Relaxed surfaces of CsAuCu5P2 (P4/mmm)

Miller indices refer to the conventional cell with roughly a = 4.2 Å, c = 9.6 Å. A slab's termination, or an adsorbate's site, needn't be the most stable one. Unless it was free, the lattice is the bulk crystal's, which may come from another functional.

A (001) slab (4 Au, 4 Cs, 20 Cu and 8 P atoms), relaxed in r2SCAN with the first 22 atoms held:
36
Lattice="5.9359 0 0 0 5.9359 0 0 0 35.6413" pbc="T T F"
Au 0 0 13.005
Cu 2.968 0 13.005
Cu 0 2.968 13.005
Au 2.968 2.968 13.005
Cu 1.484 1.484 14.601
Cu 4.452 1.484 14.601
Cu 1.484 4.452 14.601
Cu 4.452 4.452 14.601
P 2.968 0 15.43
P 0 2.968 15.43
Cs 0 0 17.821
Cs 2.968 2.968 17.821
P 2.968 0 20.211
P 0 2.968 20.211
Cu 1.484 1.484 21.04
Cu 4.452 1.484 21.04
Cu 1.484 4.452 21.04
Cu 4.452 4.452 21.04
Au 0 0 22.636
Cu 2.968 0 22.636
Cu 0 2.968 22.636
Au 2.968 2.968 22.636
Cs 0 0 8.544
P 2.968 0 10.579
P 0 2.968 10.579
Cu 1.51 1.51 11.407
Cu 4.426 1.51 11.407
Cu 1.51 4.426 11.407
Cu 4.426 4.426 11.407
Cu 1.458 1.458 24.234
Cu 4.478 1.458 24.234
Cu 1.458 4.478 24.234
Cu 4.478 4.478 24.234
P 2.968 0 25.062
P 0 2.968 25.062
Cs 2.968 2.968 27.097

A (001) slab (4 Au, 4 Cs, 20 Cu and 8 P atoms), relaxed in r2SCAN:
36
Lattice="4.1973 0 0 0 8.3946 0 0 0 35.6413" pbc="T T F"
Cs 0 0 8.578
P 2.099 2.085 10.581
P 2.099 6.31 10.581
Cu 2.099 0 11.443
Cu 0 2.172 11.408
Cu 2.099 4.197 11.363
Cu 0 6.222 11.408
Au 0 0 12.974
Cu 2.099 2.11 13.004
Au 0 4.197 13.045
Cu 2.099 6.285 13.004
Cu 2.099 0 14.594
Cu 0 2.066 14.602
Cu 2.099 4.197 14.625
Cu 0 6.328 14.602
P 2.099 2.096 15.427
P 2.099 6.299 15.427
Cs 0 0 17.821
Cs 0 4.197 17.821
P 2.099 2.096 20.215
P 2.099 6.299 20.215
Cu 2.099 0 21.048
Cu 0 2.066 21.039
Cu 2.099 4.197 21.016
Cu 0 6.328 21.039
Cu 2.099 2.11 22.638
Au 0 4.197 22.596
Cu 2.099 6.285 22.638
Au 0 0 22.668
Cu 2.099 0 24.198
Cu 0 2.172 24.234
Cu 0 6.222 24.234
Cu 2.099 4.197 24.278
P 2.099 2.085 25.06
P 2.099 6.31 25.06
Cs 0 0 27.063

A (001) slab with Cs beyond the crystal's formula (1 Au, 2 Cs, 5 Cu and 2 P atoms), relaxed in r2SCAN:
10
Lattice="4.1973 0 0 0 4.1973 0 0 0 26.0106" pbc="T T F"
Cs 0 0 8.54
P 2.099 2.099 10.522
Cu 2.099 0 11.431
Cu 0 2.099 11.431
Au 0 0 13.005
Cu 2.099 2.099 13.005
Cu 2.099 0 14.58
Cu 0 2.099 14.58
P 2.099 2.099 15.489
Cs 0 0 17.471
